Relaxed surfaces of Fe2Th (P63/mmc)

Miller indices refer to the conventional cell with roughly a = 5.3 Å, c = 8.7 Å. A slab's termination, or an adsorbate's site, needn't be the most stable one. Unless it was free, the lattice is the bulk crystal's, which may come from another functional.

A (10-10) slab (24 Fe and 12 Th atoms, net moment 53.3 μB), relaxed in r2SCAN:
36
Lattice="5.3178 0 0 0 8.6625 0 0 0 27.9009" pbc="T T F"
Th 0 4.733 7.697
Th 0 8.261 7.697
Fe 2.659 6.497 7.999
Fe 1.347 2.166 8.761
Fe 3.971 2.166 8.761
Fe 2.659 0.021 9.304
Fe 2.659 4.311 9.304
Fe 1.291 6.497 9.937
Fe 4.027 6.497 9.937
Fe 2.659 2.166 10.843
Th 0 0.492 10.914
Th 0 3.839 10.914
Th 2.659 4.855 12.394
Th 2.659 8.138 12.394
Fe 0 6.497 12.473
Fe 1.281 2.166 13.249
Fe 4.036 2.166 13.249
Fe 0 0 13.95
Fe 0 4.331 13.95
Fe 1.281 6.497 14.652
Fe 4.036 6.497 14.652
Fe 0 2.166 15.428
Th 2.659 0.524 15.507
Th 2.659 3.807 15.507
Th 0 4.823 16.987
Th 0 8.17 16.987
Fe 2.659 6.497 17.058
Fe 1.291 2.166 17.964
Fe 4.027 2.166 17.964
Fe 2.659 4.352 18.597
Fe 2.659 8.642 18.597
Fe 1.347 6.497 19.14
Fe 3.971 6.497 19.14
Fe 2.659 2.166 19.902
Th 0 0.402 20.204
Th 0 3.929 20.204

A (0001) slab (32 Fe and 16 Th atoms, net moment 69 μB), relaxed in r2SCAN with the first 26 atoms held:
48
Lattice="5.3178 0 0 0 9.2107 0 0 0 32.945" pbc="T T F"
Th 2.659 1.535 12.141
Th 0 6.14 12.141
Fe 0 0 12.64
Fe 2.659 4.605 12.64
Th 0 3.07 13.138
Th 2.659 7.676 13.138
Fe 1.271 0.734 14.805
Fe 4.047 0.734 14.805
Fe 2.659 3.137 14.805
Fe 1.388 5.339 14.805
Fe 3.93 5.339 14.805
Fe 0 7.743 14.805
Th 0 3.07 16.472
Th 2.659 7.676 16.472
Fe 0 0 16.971
Fe 2.659 4.605 16.971
Th 2.659 1.535 17.47
Th 0 6.14 17.47
Fe 0 1.468 19.137
Fe 1.388 3.871 19.137
Fe 3.93 3.871 19.137
Fe 2.659 6.073 19.137
Fe 1.271 8.477 19.137
Fe 4.047 8.477 19.137
Th 2.659 1.535 20.804
Th 0 6.14 20.804
Th 2.659 7.742 7.994
Fe 2.659 4.906 8.546
Th 0 5.45 8.608
Fe 0 9.063 8.627
Th 2.659 1.923 8.697
Fe 0 1.556 10.433
Fe 2.659 6.103 10.5
Fe 1.321 8.495 10.485
Fe 3.997 8.495 10.485
Fe 1.369 3.805 10.555
Fe 3.949 3.805 10.555
Fe 2.659 4.622 21.375
Fe 0 9.182 21.39
Th 0 3.07 21.726
Th 2.659 7.676 22.192
Fe 1.241 0.87 23.424
Fe 4.077 0.87 23.424
Fe 1.314 5.212 23.426
Fe 4.004 5.212 23.426
Fe 2.659 3.073 23.467
Fe 0 7.802 23.451
Th 0 3.042 25.031

A (10-12) slab (32 Fe and 16 Th atoms, net moment 68.2 μB), relaxed in r2SCAN:
48
Lattice="5.3178 0 0 0 12.6442 0 0 0 27.9151" pbc="T T F"
Th 0 3.714 7.944
Fe 1.366 0.655 8.412
Fe 3.952 0.655 8.412
Th 2.659 10.549 8.406
Fe 0 6.213 9.094
Fe 2.659 2.613 9.346
Fe 0 8.956 9.314
Th 2.659 7.226 9.457
Fe 0 11.485 9.771
Fe 1.395 4.589 10.325
Fe 3.923 4.589 10.325
Th 0 1.837 10.724
Th 2.659 12.636 11.06
Fe 1.345 9.85 11.175
Fe 3.973 9.85 11.175
Th 0 7.071 11.69
Fe 2.659 3.001 11.853
Fe 2.659 5.585 12.34
Fe 0 11.828 12.401
Fe 2.659 8.11 12.823
Th 0 4.112 13.086
Fe 1.258 1.201 13.513
Fe 4.059 1.201 13.513
Th 2.659 11.058 13.838
Th 0 9.326 14.077
Fe 1.4 6.539 14.402
Fe 3.917 6.539 14.402
Th 2.659 3.628 14.829
Fe 0 12.274 15.092
Fe 2.659 8.556 15.514
Fe 0 2.155 15.576
Fe 0 4.739 16.062
Th 2.659 0.669 16.225
Fe 1.314 10.534 16.741
Fe 4.004 10.534 16.741
Th 0 7.748 16.855
Th 2.659 5.902 17.191
Fe 1.264 3.151 17.59
Fe 4.054 3.151 17.59
Fe 2.659 8.899 18.144
Th 0 0.513 18.458
Fe 0 5.126 18.569
Fe 2.659 11.428 18.601
Fe 2.659 1.527 18.821
Fe 1.293 7.084 19.503
Fe 4.025 7.084 19.503
Th 0 9.835 19.51
Th 2.659 4.026 19.971

A (11-20) slab (32 Fe and 16 Th atoms, net moment 71.2 μB), relaxed in r2SCAN:
48
Lattice="8.6625 0 0 0 9.2107 0 0 0 26.1392" pbc="T T F"
Fe 6.497 0.524 8.055
Fe 2.166 8.687 8.055
Th 4.727 2.916 8.88
Th 8.267 2.916 8.88
Th 0.396 6.295 8.88
Th 3.936 6.295 8.88
Fe 0 0 9.265
Fe 4.331 0 9.265
Fe 2.166 1.393 9.373
Fe 6.497 7.818 9.373
Fe 2.166 3.863 10.314
Fe 6.497 5.347 10.314
Fe 6.497 0.836 10.49
Fe 2.166 8.374 10.49
Fe 6.497 3.159 11.543
Fe 0 4.605 11.523
Fe 4.331 4.605 11.523
Fe 2.166 6.052 11.543
Th 0.516 1.537 11.818
Th 3.816 1.537 11.818
Th 4.847 7.674 11.818
Th 8.147 7.674 11.818
Fe 2.166 3.9 12.866
Fe 6.497 5.311 12.866
Fe 6.497 0.706 13.273
Fe 2.166 8.505 13.273
Th 4.847 3.068 14.322
Th 8.147 3.068 14.322
Th 0.516 6.142 14.322
Th 3.816 6.142 14.322
Fe 0 0 14.616
Fe 4.331 0 14.616
Fe 2.166 1.447 14.596
Fe 6.497 7.764 14.596
Fe 2.166 3.769 15.649
Fe 6.497 5.442 15.649
Fe 6.497 0.742 15.825
Fe 2.166 8.469 15.825
Fe 6.497 3.212 16.766
Fe 2.166 5.999 16.766
Fe 0 4.605 16.874
Fe 4.331 4.605 16.874
Th 0.396 1.689 17.259
Th 3.936 1.689 17.259
Th 4.727 7.521 17.259
Th 8.267 7.521 17.259
Fe 2.166 4.081 18.085
Fe 6.497 5.129 18.085
